Relaxed structures from a DFT study of OH adsorbed on fluorinated rutile TiO2(110), with 5.2 terminal F and 5.2 bridging F per nm²

They can include metastable forms and reference structures, such as a clean host or a free molecule. Learned potentials proposed many of the starting structures, and made any amorphous part.

A slab (F12H13O73Ti36, net moment 1 μB), relaxed in r2SCAN+rVV10 with the first 54 atoms held:
134
Lattice="10.9719 0 0 3.3121 10.4601 0 0 0 28" pbc="T T F"
H 0.694 0.504 5
H 3.074 2.247 5
H 5.455 3.991 5
H 7.835 5.734 5
H 10.216 7.477 5
H 12.597 9.221 5
H 6.2 1.511 5.433
O 2.484 1.582 5.391
O 4.865 3.325 5.391
H 8.581 3.255 5.433
H 10.962 4.998 5.433
O 7.245 5.068 5.391
H 2.371 6.741 5.433
O 9.626 6.812 5.391
H 4.751 8.485 5.433
O 12.007 8.555 5.391
H 7.132 10.228 5.433
O 3.415 10.299 5.391
O 6.676 0.872 6.001
O 9.057 2.615 6.001
O 11.438 4.358 6.001
O 2.846 6.102 6.001
O 5.227 7.845 6.001
O 7.608 9.588 6.001
Ti 0 0 7.27
Ti 5.486 0 7.27
O 9.032 0.152 7.27
O 4.321 1.591 7.27
Ti 2.381 1.743 7.27
Ti 7.867 1.743 7.27
O 11.413 1.895 7.27
O 6.701 3.335 7.27
Ti 4.761 3.487 7.27
Ti 10.247 3.487 7.27
O 2.821 3.639 7.27
O 9.082 5.078 7.27
Ti 1.656 5.23 7.27
Ti 7.142 5.23 7.27
O 5.202 5.382 7.27
O 11.463 6.821 7.27
Ti 4.037 6.973 7.27
Ti 9.523 6.973 7.27
O 7.583 7.125 7.27
O 2.871 8.565 7.27
Ti 6.417 8.717 7.27
Ti 11.903 8.717 7.27
O 9.963 8.869 7.27
O 5.252 10.308 7.27
O 6.676 0.872 8.538
O 9.057 2.615 8.538
O 11.438 4.358 8.538
O 2.846 6.102 8.538
O 5.227 7.845 8.538
O 7.608 9.588 8.538
O 2.401 1.729 9.268
O 4.789 3.471 9.272
O 7.175 5.215 9.284
O 9.546 6.95 9.283
O 11.929 8.701 9.272
O 3.335 10.45 9.268
Ti 1.204 0.864 10.431
O 8.636 0.716 10.511
O 4.767 1.026 10.509
O 11.013 2.453 10.515
Ti 3.677 2.648 10.529
Ti 9.066 2.594 10.542
O 7.145 2.747 10.548
O 2.416 4.197 10.51
Ti 11.465 4.351 10.545
O 4.792 5.926 10.483
Ti 2.876 6.089 10.549
Ti 8.353 6.082 10.542
O 7.18 7.686 10.522
O 3.288 7.976 10.509
O 9.578 9.433 10.484
Ti 13.048 9.509 10.539
O 5.683 9.728 10.536
Ti 6.691 0.848 10.552
Ti 5.999 4.379 10.642
O 9.525 4.489 10.554
O 11.902 6.23 10.551
Ti 5.255 7.843 10.588
Ti 10.692 7.818 10.63
Ti 7.611 9.571 10.592
O 0.02 0.002 11.81
O 2.384 1.748 11.806
O 4.763 3.492 11.819
O 7.158 5.218 11.828
O 9.541 6.972 11.826
O 11.912 8.726 11.817
O 5.149 7.728 12.433
O 7.735 9.637 12.432
O 6.7 0.823 12.514
O 9.088 2.571 12.516
O 11.489 4.324 12.518
O 2.906 6.078 12.521
Ti 2.385 1.753 13.638
Ti 7.78 1.753 13.738
Ti 10.248 3.496 13.724
Ti 12.653 5.324 13.745
Ti 4.196 7.053 13.733
Ti 8.669 10.338 13.735
Ti 3.317 10.45 13.654
O 4.345 1.56 13.787
O 6.718 3.256 13.776
O 9.157 5.006 13.799
O 11.54 6.79 13.784
O 2.897 8.536 13.777
O 5.28 10.316 13.778
O 9.074 0.149 13.871
O 11.424 1.892 13.853
O 2.831 3.615 13.882
O 5.206 5.389 13.889
O 7.653 7.027 13.851
Ti 9.46 6.981 13.937
O 9.967 8.883 13.862
Ti 4.745 3.466 14.01
Ti 7.159 5.288 13.969
Ti 11.929 8.735 13.997
F 6.698 0.852 15.028
F 9.068 2.596 15.012
F 11.47 4.349 15.016
F 2.868 6.096 15.029
F 5.145 8.003 15.176
O 7.552 9.661 15.269
F 2.514 1.284 15.731
F 7.218 5.095 15.716
F 9.589 6.974 15.706
F 11.959 8.66 15.745
Ti 5.604 9.878 15.667
F 3.717 10.187 15.7
F 4.826 3.397 15.755
H 8.032 9.174 15.956
F 5.832 9.468 17.357

A slab (F12H13O73Ti36, net moment 1 μB), relaxed in r2SCAN+rVV10 with the first 54 atoms held:
134
Lattice="10.9719 0 0 3.3121 10.4601 0 0 0 28" pbc="T T F"
H 0.694 0.504 5
H 3.074 2.247 5
H 5.455 3.991 5
H 7.835 5.734 5
H 10.216 7.477 5
H 12.597 9.221 5
H 6.2 1.511 5.433
O 2.484 1.582 5.391
O 4.865 3.325 5.391
H 8.581 3.255 5.433
H 10.962 4.998 5.433
O 7.245 5.068 5.391
H 2.371 6.741 5.433
O 9.626 6.812 5.391
H 4.751 8.485 5.433
O 12.007 8.555 5.391
H 7.132 10.228 5.433
O 3.415 10.299 5.391
O 6.676 0.872 6.001
O 9.057 2.615 6.001
O 11.438 4.358 6.001
O 2.846 6.102 6.001
O 5.227 7.845 6.001
O 7.608 9.588 6.001
Ti 0 0 7.27
Ti 5.486 0 7.27
O 9.032 0.152 7.27
O 4.321 1.591 7.27
Ti 2.381 1.743 7.27
Ti 7.867 1.743 7.27
O 11.413 1.895 7.27
O 6.701 3.335 7.27
Ti 4.761 3.487 7.27
Ti 10.247 3.487 7.27
O 2.821 3.639 7.27
O 9.082 5.078 7.27
Ti 1.656 5.23 7.27
Ti 7.142 5.23 7.27
O 5.202 5.382 7.27
O 11.463 6.821 7.27
Ti 4.037 6.973 7.27
Ti 9.523 6.973 7.27
O 7.583 7.125 7.27
O 2.871 8.565 7.27
Ti 6.417 8.717 7.27
Ti 11.903 8.717 7.27
O 9.963 8.869 7.27
O 5.252 10.308 7.27
O 6.676 0.872 8.538
O 9.057 2.615 8.538
O 11.438 4.358 8.538
O 2.846 6.102 8.538
O 5.227 7.845 8.538
O 7.608 9.588 8.538
O 2.405 1.718 9.285
O 4.787 3.469 9.272
O 7.166 5.218 9.267
O 9.544 6.96 9.268
O 11.931 8.7 9.272
O 3.347 10.443 9.285
Ti 8.349 6.097 10.428
O 8.622 0.696 10.479
Ti 1.216 0.854 10.547
Ti 6.706 0.858 10.549
O 11.01 2.457 10.519
O 7.118 2.746 10.51
O 2.438 4.202 10.48
Ti 5.904 4.277 10.535
O 9.515 4.498 10.537
O 4.804 5.945 10.509
Ti 2.86 6.077 10.549
O 11.909 6.255 10.51
O 7.183 7.683 10.513
Ti 5.236 7.823 10.543
Ti 10.821 7.878 10.534
O 9.558 9.426 10.509
Ti 7.636 9.581 10.543
O 4.76 1 10.552
Ti 3.55 2.586 10.639
Ti 9.085 2.613 10.586
Ti 11.442 4.338 10.586
O 3.314 7.976 10.552
Ti 13.144 9.612 10.638
O 5.694 9.717 10.557
O 2.397 1.742 11.83
O 4.769 3.499 11.819
O 7.157 5.237 11.806
O 9.527 6.972 11.806
O 11.904 8.725 11.819
O 3.324 10.455 11.83
O 8.984 2.497 12.43
O 11.584 4.4 12.43
O 6.742 0.846 12.519
O 2.863 6.041 12.519
O 5.258 7.791 12.515
O 7.662 9.552 12.515
Ti 7.157 5.227 13.642
Ti 9.535 6.968 13.642
Ti 5.513 0.095 13.742
Ti 8.032 1.823 13.729
Ti 12.514 5.105 13.729
Ti 3.95 6.985 13.742
Ti 6.419 8.727 13.718
O 4.407 1.559 13.772
O 6.731 3.308 13.781
O 9.088 5.083 13.782
O 11.493 6.794 13.78
O 2.889 8.482 13.772
O 5.321 10.227 13.781
O 9.04 0.161 13.888
O 11.493 1.8 13.886
O 2.824 3.644 13.888
O 5.239 5.375 13.882
O 7.594 7.124 13.855
O 9.972 8.841 13.882
Ti 0.022 0.062 13.968
Ti 2.329 1.751 13.968
Ti 4.801 3.511 14.006
Ti 11.882 8.696 14.006
F 6.701 0.865 15.029
F 2.858 6.085 15.029
F 5.237 7.826 15.013
F 7.636 9.582 15.013
F 8.986 2.77 15.166
F 11.323 4.482 15.166
F 2.521 1.631 15.715
Ti 9.41 4.644 15.709
F 7.551 4.959 15.727
F 9.672 6.511 15.727
F 3.391 10.302 15.715
F 4.836 3.409 15.754
F 11.969 8.631 15.754
O 9.722 4.219 17.376
H 10.048 3.775 18.162

A slab (F12H12O72Ti36), relaxed in r2SCAN+rVV10 with the first 54 atoms held:
132
Lattice="10.9719 0 0 3.3121 10.4601 0 0 0 28" pbc="T T F"
H 0.694 0.504 5
H 3.074 2.247 5
H 5.455 3.991 5
H 7.835 5.734 5
H 10.216 7.477 5
H 12.597 9.221 5
H 6.2 1.511 5.433
O 2.484 1.582 5.391
O 4.865 3.325 5.391
H 8.581 3.255 5.433
H 10.962 4.998 5.433
O 7.245 5.068 5.391
H 2.371 6.741 5.433
O 9.626 6.812 5.391
H 4.751 8.485 5.433
O 12.007 8.555 5.391
H 7.132 10.228 5.433
O 3.415 10.299 5.391
O 6.676 0.872 6.001
O 9.057 2.615 6.001
O 11.438 4.358 6.001
O 2.846 6.102 6.001
O 5.227 7.845 6.001
O 7.608 9.588 6.001
Ti 0 0 7.27
Ti 5.486 0 7.27
O 9.032 0.152 7.27
O 4.321 1.591 7.27
Ti 2.381 1.743 7.27
Ti 7.867 1.743 7.27
O 11.413 1.895 7.27
O 6.701 3.335 7.27
Ti 4.761 3.487 7.27
Ti 10.247 3.487 7.27
O 2.821 3.639 7.27
O 9.082 5.078 7.27
Ti 1.656 5.23 7.27
Ti 7.142 5.23 7.27
O 5.202 5.382 7.27
O 11.463 6.821 7.27
Ti 4.037 6.973 7.27
Ti 9.523 6.973 7.27
O 7.583 7.125 7.27
O 2.871 8.565 7.27
Ti 6.417 8.717 7.27
Ti 11.903 8.717 7.27
O 9.963 8.869 7.27
O 5.252 10.308 7.27
O 6.676 0.872 8.538
O 9.057 2.615 8.538
O 11.438 4.358 8.538
O 2.846 6.102 8.538
O 5.227 7.845 8.538
O 7.608 9.588 8.538
O 2.405 1.725 9.284
O 4.797 3.469 9.284
O 7.18 5.209 9.303
O 9.548 6.944 9.303
O 11.927 8.691 9.284
O 3.339 10.444 9.284
Ti 1.208 0.865 10.42
O 8.634 0.713 10.515
Ti 6.69 0.84 10.506
O 4.77 1.02 10.524
O 11.015 2.45 10.516
Ti 9.068 2.586 10.525
Ti 3.697 2.653 10.523
O 2.418 4.196 10.514
Ti 11.471 4.345 10.524
O 4.788 5.924 10.487
Ti 2.881 6.086 10.506
Ti 8.363 6.077 10.533
O 7.178 7.689 10.529
O 3.292 7.972 10.523
O 9.583 9.435 10.487
Ti 13.036 9.492 10.524
O 7.152 2.742 10.571
O 9.53 4.479 10.578
O 11.903 6.221 10.571
Ti 5.26 7.837 10.58
Ti 7.615 9.561 10.58
O 5.687 9.726 10.567
Ti 6.008 4.385 10.654
Ti 10.688 7.81 10.655
O 10.973 0.019 11.829
O 2.378 1.759 11.829
O 4.767 3.487 11.835
O 7.152 5.227 11.849
O 9.538 6.974 11.849
O 11.917 8.723 11.835
O 5.155 7.7 12.449
O 7.78 9.622 12.45
O 6.705 0.806 12.533
O 9.114 2.538 12.537
O 11.507 4.29 12.537
O 2.912 6.063 12.533
Ti 10.868 0.021 13.629
Ti 2.406 1.859 13.629
Ti 7.799 1.754 13.73
Ti 10.235 3.517 13.73
Ti 12.651 5.307 13.73
Ti 4.169 7.006 13.694
O 5.338 10.205 13.674
Ti 8.739 10.353 13.694
O 4.341 1.553 13.801
O 6.731 3.255 13.773
O 9.156 4.991 13.775
O 11.544 6.779 13.773
O 2.915 8.543 13.801
O 9.052 0.129 13.887
O 11.47 1.831 13.912
O 2.85 3.622 13.887
O 5.212 5.369 13.911
O 7.655 7.041 13.898
O 9.987 8.865 13.911
Ti 4.816 3.439 14.01
Ti 7.154 5.307 13.957
Ti 9.46 6.995 13.958
Ti 11.946 8.66 14.01
F 6.715 0.87 15.037
F 9.081 2.581 15.025
F 11.476 4.334 15.025
F 2.85 6.074 15.037
F 5.203 7.936 15.229
F 7.541 9.648 15.23
Ti 5.63 9.805 15.301
F 2.564 1.158 15.707
F 7.241 5.058 15.702
F 9.671 6.837 15.702
F 3.828 10.118 15.707
F 4.835 3.375 15.76
F 12.001 8.623 15.76
